Relaxed point defects in NaGaMg2Te4 (C2/m)

Each is one defect in a periodic cell, named by the atoms that it adds and removes. Nearby atoms may have rearranged, and its site needn't be the most stable one. Unless it was free, the lattice is the bulk crystal's, which may come from another functional.

Mg in place of one Te atom (Ga6Mg13Na6Te23, charge +3, atomic moments summing to 0.4 μB), relaxed in r2SCAN+rVV10:
48
Lattice="-7.431 4.5029 -7.5735 -0.2303 9.0057 7.7535 7.8917 4.5029 -7.9334" pbc="T T T"
Ga 2.772 9.069 -10.679
Mg -0.995 11.322 -10.584
Mg -1.014 6.701 -10.444
Te 1.78 6.78 -9.928
Te -2.331 9.046 -9.877
Te 1.745 11.325 -9.871
Na -3.565 7.024 -7.892
Na 4.076 11.217 -7.852
Na 4.112 6.824 -7.801
Te 2.796 4.483 -6.217
Te 2.668 13.485 -6.171
Te -4.978 9.035 -5.978
Te 6.486 6.56 -5.838
Te 2.705 8.953 -5.83
Te -1.459 6.794 -5.558
Te -1.48 11.285 -5.506
Te -1.396 15.645 -5.522
Mg 1.399 6.624 -5.121
Mg 1.268 11.204 -5.131
Ga 5.163 4.424 -4.947
Mg 1.211 15.344 -4.852
Mg -6.285 7.055 -4.657
Ga -2.661 9.102 -4.685
Mg -2.695 4.531 -4.562
Ga 2.727 8.996 -3.15
Mg 6.463 11.265 -2.866
Ga -4.967 13.531 -2.888
Mg -1.172 11.322 -2.697
Mg -1.092 2.077 -2.588
Mg -1 6.905 -2.617
Te 1.681 6.678 -2.352
Te 1.589 2.324 -2.308
Te 1.575 11.244 -2.342
Te 4.941 13.491 -2.202
Te -2.614 9.007 -2.054
Te -6.131 11.284 -2.103
Te 5.11 9.007 -1.952
Te -2.459 4.525 -1.775
Te -2.606 13.506 -1.603
Na 3.797 6.892 -0.11
Na -3.871 11.068 -0.105
Na 3.741 11.103 -0.112
Te 2.443 9.048 2.018
Te -1.703 6.784 2.245
Te -1.734 11.243 2.219
Mg 1.036 6.781 2.678
Mg 1.122 11.383 2.669
Ga -2.928 8.937 3.099

Ga in place of one Te atom (Ga7Mg12Na6Te23, charge +1), relaxed in r2SCAN+rVV10:
48
Lattice="-7.431 4.5029 -7.5735 -0.2303 9.0057 7.7535 7.8917 4.5029 -7.9334" pbc="T T T"
Ga 2.982 9.15 -10.887
Mg -0.835 6.691 -10.551
Mg -0.899 11.291 -10.599
Te 1.838 11.411 -10.158
Te 1.926 6.839 -10.125
Te -2.258 8.987 -9.879
Na 3.972 6.878 -7.848
Na -3.574 6.777 -7.748
Na 3.631 10.797 -7.701
Na -3.258 11.3 -7.719
Te -5.055 9.028 -6.19
Te 2.689 13.438 -6.198
Te 2.741 4.498 -6.087
Te 6.253 6.744 -5.82
Te -4.748 4.599 -5.615
Te 2.263 8.769 -5.565
Te -1.294 15.738 -5.597
Te -1.463 11.419 -5.393
Ga -2.536 8.947 -5.199
Mg 1.463 15.789 -5.173
Ga 5.203 4.465 -4.983
Mg -6.318 6.814 -5.048
Mg 1.26 11.326 -4.951
Mg 1.411 6.296 -4.459
Ga -1.248 7.067 -4.173
Mg 6.609 11.264 -3.001
Ga -4.88 13.534 -2.974
Ga 2.623 9.061 -2.932
Mg -1.142 2.281 -2.805
Mg -1.195 11.181 -2.625
Te 1.6 2.257 -2.351
Te 5.096 13.479 -2.43
Te -5.988 11.212 -2.264
Te 1.547 11.34 -2.159
Te -2.49 8.781 -2.146
Te 5.163 9.062 -2.067
Te -2.438 4.603 -1.84
Te 1.7 6.842 -1.775
Te -2.509 13.517 -1.705
Mg -0.935 6.927 -0.861
Na 3.916 11.243 -0.158
Na -3.848 11.157 -0.041
Te 2.594 9.015 1.927
Te -1.606 6.736 1.977
Te -1.618 11.261 2.113
Mg 1.193 6.731 2.53
Mg 1.124 11.231 2.59
Ga -2.786 9.018 2.85

Ga in place of one Te atom (Ga7Mg12Na6Te23, charge +3), loosely relaxed in r2SCAN+rVV10:
48
Lattice="-7.431 4.5029 -7.5735 -0.2303 9.0057 7.7535 7.8917 4.5029 -7.9334" pbc="T T T"
Ga 0.882 8.948 -12.622
Ga 2.469 9.002 -10.675
Mg -0.952 11.288 -10.353
Mg -0.916 6.702 -10.311
Te -2.421 8.99 -9.791
Te 1.678 6.807 -9.382
Te 1.621 11.21 -9.403
Na 4.457 6.835 -7.815
Na -3.893 6.854 -7.806
Te 2.812 4.505 -6.297
Te -1.439 6.74 -5.882
Te 2.771 13.622 -5.907
Te 2.954 8.972 -5.843
Te -1.353 11.317 -5.816
Te -4.99 8.905 -5.713
Te 6.682 6.493 -5.576
Mg 1.331 6.761 -5.439
Mg 1.388 11.189 -5.39
Te -1.01 15.942 -5.391
Ga -2.395 9.04 -5.052
Ga 4.999 4.476 -4.86
Ga 2.705 8.946 -3.23
Mg 6.405 11.042 -3.15
Mg -1.252 2.414 -3.068
Mg -1.241 6.618 -3.093
Mg 2.547 13.733 -3.11
Mg -1.268 11.463 -3.04
Ga -4.934 13.609 -3.031
Mg -5.142 8.785 -2.919
Te 1.496 6.703 -2.576
Te 1.479 2.298 -2.485
Te 1.458 11.214 -2.378
Te 5.255 13.507 -2.391
Te -2.426 9.018 -2.24
Te -2.817 4.52 -2.093
Te -6.201 11.334 -2.122
Te 5.016 8.994 -1.916
Te -2.648 13.491 -1.716
Na 3.559 6.632 -0.236
Na 3.996 11.304 -0.155
Na -3.946 11.182 -0.006
Na -3.68 6.732 0.059
Te 2.724 9.083 1.911
Te -1.58 11.255 1.908
Te -1.449 6.69 2.019
Mg 1.15 11.305 2.448
Mg 1.235 6.864 2.535
Ga -2.55 8.962 2.743

Ga in place of one Te atom (Ga7Mg12Na6Te23, charge -1), relaxed in r2SCAN+rVV10:
48
Lattice="-7.431 4.5029 -7.5735 -0.2303 9.0057 7.7535 7.8917 4.5029 -7.9334" pbc="T T T"
Ga 3.033 9.075 -10.797
Mg -0.901 11.287 -10.481
Mg -0.845 6.709 -10.416
Te 1.915 6.8 -10.029
Te 1.831 11.299 -10.016
Te -2.276 8.99 -9.828
Na 4.055 6.891 -7.809
Na -3.577 6.936 -7.733
Na -3.53 11.235 -7.588
Te 2.786 4.463 -6.111
Ga -1.138 7.018 -6.011
Te 2.693 13.479 -6.031
Te -5.108 9.045 -5.936
Te 6.294 6.738 -5.713
Te 2.683 8.867 -5.654
Te -4.731 4.592 -5.541
Te -1.353 10.923 -5.528
Te -1.298 15.739 -5.502
Mg 1.447 15.814 -5.075
Mg 1.34 11.207 -5.016
Ga 5.174 4.475 -4.915
Mg 1.291 6.491 -4.857
Mg -6.302 6.789 -4.906
Ga -2.663 8.581 -4.729
Mg -1.09 6.926 -2.965
Ga 2.689 8.917 -2.993
Mg 6.495 11.247 -2.85
Ga -4.912 13.517 -2.854
Mg -1.215 11.16 -2.76
Mg -1.137 2.304 -2.704
Te 1.61 2.284 -2.281
Te 1.553 11.196 -2.214
Te 5.095 13.54 -2.193
Te 1.584 6.733 -2.038
Te -6.09 11.283 -2.044
Te -2.626 8.998 -1.905
Te 5.139 8.986 -1.86
Te -2.427 4.622 -1.776
Te -2.502 13.479 -1.705
Na 3.853 11.208 -0.086
Na -3.794 6.799 0.064
Na -3.809 11.181 0.056
Te 2.576 8.988 2.049
Te -1.614 11.245 2.249
Te -1.657 6.737 2.289
Mg 1.081 6.753 2.712
Mg 1.14 11.264 2.665
Ga -2.779 8.998 3.063

Ga in place of one Te atom (Ga7Mg12Na6Te23, charge -3), loosely relaxed in r2SCAN+rVV10:
48
Lattice="-7.431 4.5029 -7.5735 -0.2303 9.0057 7.7535 7.8917 4.5029 -7.9334" pbc="T T T"
Ga 2.93 9.046 -10.751
Mg -0.911 6.698 -10.308
Mg -0.945 11.309 -10.273
Te 1.839 6.769 -9.927
Te 1.8 11.278 -9.867
Te -2.323 8.981 -9.689
Na 4.239 6.718 -7.875
Na -3.61 6.658 -7.657
Na -3.612 11.462 -7.37
Te 2.576 13.489 -6.161
Te 2.896 4.6 -6.015
Ga -1.043 6.393 -5.985
Te -4.981 8.95 -5.931
Te -1.315 3.518 -5.563
Te 2.874 8.965 -5.601
Te -1.277 10.609 -5.647
Te -5.085 4.533 -5.485
Te 6.257 6.809 -5.496
Te -1.414 15.706 -5.397
Mg 1.378 11.246 -5.101
Mg 1.342 15.632 -4.993
Mg 1.365 6.713 -4.91
Ga -2.485 8.196 -4.872
Ga 5.227 4.496 -4.78
Mg -6.35 6.887 -4.745
Mg -1.285 2.375 -2.973
Ga -5.053 13.552 -2.958
Mg -1.026 6.758 -2.933
Ga 2.762 9.028 -2.949
Mg -1.25 11.052 -2.898
Mg 6.506 11.327 -2.911
Te 1.496 2.286 -2.3
Te 1.508 11.278 -2.263
Te 5.126 13.597 -2.256
Te 1.691 6.793 -2.056
Te -6.055 11.292 -2.035
Te -2.523 8.891 -1.899
Te -2.597 13.394 -1.901
Te -2.535 4.587 -1.695
Te 5.166 9.094 -1.713
Na 3.864 11.476 -0.151
Na -3.693 6.872 0.16
Na -3.59 11.124 0.177
Te 2.192 9.114 1.962
Te -1.568 6.37 2.311
Mg 1.092 6.615 2.721
Ga -2.387 9.151 2.671
Mg 1.003 11.592 2.654

Ga in place of one Te atom (Ga7Mg12Na6Te23, charge +2, atomic moments summing to 0.5 μB), relaxed in r2SCAN+rVV10:
48
Lattice="-7.431 4.5029 -7.5735 -0.2303 9.0057 7.7535 7.8917 4.5029 -7.9334" pbc="T T T"
Ga 1.195 8.949 -13.153
Ga 2.369 9.003 -10.842
Mg -0.873 6.736 -10.382
Mg -0.93 11.242 -10.434
Te -2.421 8.975 -9.81
Te 1.666 6.824 -9.359
Te 1.59 11.213 -9.388
Na -3.904 6.812 -7.772
Na 4.458 6.904 -7.769
Te 2.86 4.497 -6.281
Te 2.752 13.649 -5.863
Te -1.442 6.734 -5.843
Te 2.883 8.982 -5.822
Te -1.377 11.312 -5.764
Te -4.993 8.888 -5.693
Te 6.718 6.481 -5.634
Mg 1.334 6.718 -5.417
Mg 1.366 11.224 -5.366
Te -0.959 15.937 -5.43
Ga -2.402 9.026 -5
Ga 5.118 4.464 -4.892
Ga 2.692 8.957 -3.207
Mg 6.385 11.038 -3.133
Mg 2.532 13.758 -3.052
Mg -1.269 2.444 -3.041
Mg -1.264 6.588 -3.045
Mg -1.27 11.45 -2.981
Ga -4.948 13.604 -3.041
Mg -5.166 8.763 -2.89
Te 1.47 2.291 -2.475
Te 1.481 6.715 -2.546
Te 5.256 13.509 -2.374
Te 1.462 11.219 -2.336
Te -2.445 9.009 -2.199
Te -2.851 4.515 -2.093
Te -6.213 11.329 -2.13
Te 5.021 8.957 -1.934
Te -2.654 13.522 -1.741
Na 3.6 6.592 -0.243
Na 4.127 11.257 -0.053
Na -3.706 6.691 0.044
Na -4.057 11.35 0.111
Te 2.663 9.067 1.895
Te -1.588 11.259 1.922
Te -1.489 6.696 2.035
Mg 1.206 6.833 2.533
Mg 1.153 11.337 2.457
Ga -2.571 8.976 2.775

Ga in place of one Te atom (Ga7Mg12Na6Te23, charge -2, atomic moments summing to 0.4 μB), relaxed in r2SCAN+rVV10:
48
Lattice="-7.431 4.5029 -7.5735 -0.2303 9.0057 7.7535 7.8917 4.5029 -7.9334" pbc="T T T"
Ga 2.904 9.057 -10.741
Mg -0.906 6.697 -10.385
Mg -0.951 11.292 -10.273
Te 1.83 6.775 -9.926
Te 1.794 11.3 -9.873
Te -2.333 8.962 -9.699
Na 4.249 6.673 -7.904
Na -3.671 6.639 -7.67
Na -3.642 11.424 -7.429
Te 2.92 4.546 -6.058
Te 2.628 13.494 -6.148
Te -4.939 8.92 -5.916
Ga -1.006 6.354 -5.771
Te 2.891 9.021 -5.656
Te -1.3 10.642 -5.629
Te -1.323 3.54 -5.511
Te -5.073 4.542 -5.481
Te 6.234 6.803 -5.498
Te -1.377 15.697 -5.447
Mg 1.365 11.278 -5.106
Mg 1.508 6.722 -5.048
Mg 1.373 15.63 -4.995
Ga 5.248 4.468 -4.8
Mg -6.377 6.872 -4.75
Ga -2.524 8.289 -4.744
Ga 2.749 9.055 -3.002
Mg -1.282 2.362 -2.931
Mg -1.248 11.116 -2.89
Mg 6.51 11.307 -2.918
Ga -5.062 13.548 -2.94
Mg -1.085 6.76 -2.737
Te 1.489 2.29 -2.307
Te 1.498 11.276 -2.264
Te 5.119 13.575 -2.281
Te 1.657 6.761 -2.217
Te -6.053 11.282 -2.02
Te -2.571 8.931 -1.938
Te -2.596 13.431 -1.865
Te -2.561 4.575 -1.666
Te 5.128 9.07 -1.743
Na 3.885 11.444 -0.178
Na -3.721 6.855 0.177
Na -3.638 11.191 0.217
Te 2.228 9.1 1.974
Te -1.532 6.386 2.289
Mg 1.005 11.565 2.645
Mg 1.126 6.61 2.743
Ga -2.352 9.153 2.676

Ga in place of one Na atom (Ga7Mg12Na5Te24, charge +2), relaxed in r2SCAN+rVV10:
48
Lattice="-7.431 4.5029 -7.5735 -0.2303 9.0057 7.7535 7.8917 4.5029 -7.9334" pbc="T T T"
Ga 2.915 9.003 -10.825
Mg -0.89 11.414 -10.543
Mg -0.938 6.568 -10.347
Te 1.828 11.34 -10.186
Te 1.771 6.792 -9.897
Te -2.209 9.019 -9.623
Na 3.979 6.613 -7.802
Na -3.504 11.682 -7.429
Te -4.869 9.008 -6.185
Te 2.729 13.496 -5.978
Te 2.74 4.493 -5.766
Te 6.271 6.722 -5.733
Te -1.362 6.581 -5.64
Te 2.855 8.941 -5.648
Te -1.225 11.212 -5.565
Te -4.813 4.427 -5.533
Te -1.403 15.688 -5.382
Mg -6.276 6.686 -5.086
Mg 1.303 6.773 -5.004
Mg 1.356 15.743 -4.964
Ga -2.326 8.905 -4.943
Mg 1.474 11.24 -4.933
Ga 5.23 4.477 -4.843
Ga 2.944 9.001 -3.041
Mg 6.605 11.281 -2.96
Mg -1.299 6.536 -2.85
Ga -4.67 13.389 -2.852
Mg -1.278 2.381 -2.676
Mg -1.155 11.229 -2.746
Te -2.586 8.914 -2.296
Te -5.963 11.19 -2.239
Te 5.176 13.503 -2.185
Te 1.587 11.035 -2.11
Te 1.527 2.099 -1.97
Te 1.516 6.723 -2.029
Te 5.262 9.066 -1.799
Te -2.633 4.5 -1.547
Te -2.45 13.403 -1.493
Ga 2.673 4.393 -1.369
Na -3.912 6.916 0.002
Na 3.855 11.424 -0.048
Na -3.897 11.139 0.104
Te 2.579 9.117 2.104
Te -1.637 6.762 2.188
Te -1.616 11.296 2.3
Mg 1.108 6.792 2.51
Mg 1.07 11.272 2.868
Ga -2.736 9.015 3.068

Ga in place of one Na atom (Ga7Mg12Na5Te24, charge +1, atomic moments summing to 0.6 μB), relaxed in r2SCAN+rVV10:
48
Lattice="-7.431 4.5029 -7.5735 -0.2303 9.0057 7.7535 7.8917 4.5029 -7.9334" pbc="T T T"
Ga 2.927 8.996 -10.807
Mg -0.896 11.418 -10.526
Mg -0.967 6.595 -10.319
Te 1.845 11.33 -10.155
Te 1.771 6.782 -9.892
Te -2.214 9.038 -9.651
Na 4 6.623 -7.809
Na -3.504 11.594 -7.498
Te -4.833 8.985 -6.106
Te 2.741 13.528 -6.018
Te 2.736 4.486 -5.787
Te 6.288 6.722 -5.729
Te 2.849 8.997 -5.686
Te -1.354 6.605 -5.598
Te -4.823 4.431 -5.514
Te -1.275 11.212 -5.538
Te -1.41 15.691 -5.37
Mg -6.255 6.711 -5.056
Mg 1.333 6.805 -5.003
Mg 1.436 11.281 -5.014
Mg 1.349 15.741 -4.957
Ga -2.368 8.907 -4.851
Ga 5.218 4.485 -4.826
Ga 2.85 9.13 -3.048
Mg 6.609 11.263 -2.945
Ga -4.766 13.274 -2.857
Mg -1.219 6.587 -2.805
Mg -1.225 2.33 -2.673
Mg -1.124 11.269 -2.724
Te -2.515 8.941 -2.183
Te -5.972 11.018 -2.232
Te 1.623 11.305 -2.2
Te 5.161 13.49 -2.196
Te 1.553 6.906 -2.097
Te 1.527 1.913 -2.025
Te 5.209 9.088 -1.828
Te -2.585 4.489 -1.581
Te -2.504 13.399 -1.53
Ga 2.558 4.369 -1.403
Na -3.882 6.872 0.013
Na 3.842 11.382 -0.032
Na -3.87 11.172 0.112
Te 2.568 9.027 2.079
Te -1.63 6.771 2.193
Te -1.59 11.291 2.296
Mg 1.118 6.708 2.529
Mg 1.11 11.219 2.865
Ga -2.732 9.023 3.058

Ga in place of one Mg atom (Ga7Mg11Na6Te24, charge -1), relaxed in r2SCAN+rVV10:
48
Lattice="-7.431 4.5029 -7.5735 -0.2303 9.0057 7.7535 7.8917 4.5029 -7.9334" pbc="T T T"
Ga 2.882 8.841 -10.726
Mg -0.984 6.715 -10.499
Mg -0.91 11.31 -10.438
Te 1.72 6.554 -10.077
Te 1.814 11.154 -9.961
Te -2.327 9.015 -9.78
Na 3.897 6.556 -7.815
Na -3.621 6.773 -7.679
Na -3.561 11.253 -7.681
Te 2.745 13.501 -6.159
Te 2.662 4.521 -5.96
Te -4.9 8.986 -5.871
Te -1.258 6.923 -5.78
Te 6.276 6.797 -5.665
Te 2.897 9.06 -5.723
Te -1.444 15.808 -5.55
Te -4.885 4.464 -5.483
Te -1.386 11.336 -5.494
Mg 1.362 11.261 -5.129
Mg 1.305 15.698 -5.119
Mg 1.381 6.869 -4.977
Ga 5.111 4.552 -4.866
Mg -6.287 6.753 -4.828
Ga -2.44 9.007 -4.719
Ga 2.936 9.12 -3.042
Mg 6.6 11.261 -2.89
Ga -4.928 13.488 -2.858
Ga -1.112 6.487 -2.779
Mg -1.082 11.292 -2.693
Mg -1.21 2.283 -2.638
Te 1.674 11.385 -2.338
Te 1.552 2.208 -2.197
Te 1.697 7.005 -2.23
Te 5.098 13.462 -2.241
Te -2.448 9.002 -2.068
Te -5.999 11.197 -2.102
Te 5.325 9.086 -1.757
Te -2.536 13.512 -1.668
Te -2.757 4.246 -1.464
Na 3.745 11.297 -0.085
Na -3.709 6.822 -0.037
Na -3.797 11.248 0.073
Te 2.529 9.026 2.043
Te -1.588 6.758 2.237
Te -1.642 11.292 2.296
Mg 1.15 6.717 2.662
Mg 1.084 11.269 2.762
Ga -2.769 9 3.025

Mg in place of one Ga atom (Ga11Mg25Na12Te48, charge -1), relaxed in r2SCAN+rVV10:
96
Lattice="-15.3227 0 0.3599 -0.4606 0 15.5069 -7.6614 13.5086 0.1799" pbc="T T T"
Na -3.844 2.236 0.107
Na -11.561 2.124 0.343
Na -11.506 6.731 0.279
Na -11.503 11.238 0.309
Na -19.152 6.769 0.467
Na -19.222 11.38 0.527
Te -5.158 -0.001 1.846
Te -12.785 4.476 2.026
Te -1.615 2.258 2.242
Te -5.122 4.523 2.211
Te -20.447 9.028 2.205
Te -12.833 0 2.272
Te -9.257 2.224 2.445
Te -9.261 6.775 2.42
Te -12.782 8.982 2.393
Te -9.274 11.236 2.437
Te -16.92 6.722 2.61
Te -16.92 11.272 2.622
Mg -6.519 2.234 2.885
Mg -6.519 6.817 2.868
Mg -6.516 11.273 2.922
Mg -14.18 2.234 3.098
Mg -14.174 6.688 3.056
Mg -14.183 11.27 3.058
Ga -10.376 4.496 3.216
Ga -10.388 13.502 3.211
Ga -18.041 9 3.399
Ga -5.171 4.536 4.891
Mg -12.738 0.007 5.11
Ga -12.83 8.984 5.074
Mg -9.017 6.805 5.225
Mg -9.007 2.185 5.267
Mg -9.006 11.208 5.258
Mg -16.67 2.299 5.425
Mg -16.674 6.708 5.415
Mg -16.669 11.322 5.444
Te -6.263 2.263 5.688
Te -6.272 6.816 5.668
Te -13.991 2.407 5.863
Te -10.402 4.504 5.887
Te -13.931 6.703 5.854
Te -13.922 11.257 5.862
Te -10.435 13.506 5.881
Te -21.649 11.112 6.048
Te -2.77 4.515 6.087
Te -18.068 9.006 6.07
Te -10.432 8.993 6.275
Te -17.882 13.506 6.615
Na -4.022 2.232 7.814
Na -11.746 2.241 7.959
Na -11.714 6.72 8.002
Na -11.694 11.288 7.998
Na -19.422 11.276 8.148
Na -19.363 6.789 8.172
Te -5.378 0.003 9.599
Te -13.021 4.507 9.781
Te -1.851 2.265 10.015
Te -5.349 4.504 9.965
Te -20.683 9.002 9.96
Te -13.001 0.003 10.144
Te -9.518 2.243 10.18
Te -9.512 6.782 10.2
Te -13.009 9.011 10.151
Te -9.51 11.231 10.199
Te -17.174 6.707 10.387
Te -17.181 11.251 10.359
Mg -6.77 2.228 10.615
Mg -6.764 6.788 10.615
Mg -6.759 11.23 10.604
Mg -14.426 2.279 10.778
Mg -14.423 6.724 10.8
Mg -14.435 11.285 10.795
Ga -10.626 4.506 10.996
Ga -10.632 13.501 10.979
Ga -18.288 8.986 11.176
Ga -5.397 4.505 12.637
Ga -13.053 0.004 12.814
Ga -13.057 9.014 12.821
Mg -9.262 2.224 12.984
Mg -9.265 6.778 13.002
Mg -9.248 11.226 13.01
Mg -16.915 2.276 13.185
Mg -16.926 6.725 13.189
Mg -16.928 11.279 13.161
Te -6.515 2.233 13.425
Te -6.517 6.777 13.423
Te -14.164 2.282 13.586
Te -14.18 6.741 13.608
Te -14.179 11.281 13.608
Te -10.674 4.496 13.669
Te -10.675 13.502 13.652
Te -2.996 4.499 13.846
Te -18.338 9.006 13.849
Te -21.823 11.232 13.771
Te -10.655 9.002 14.029
Te -18.297 13.504 14.18
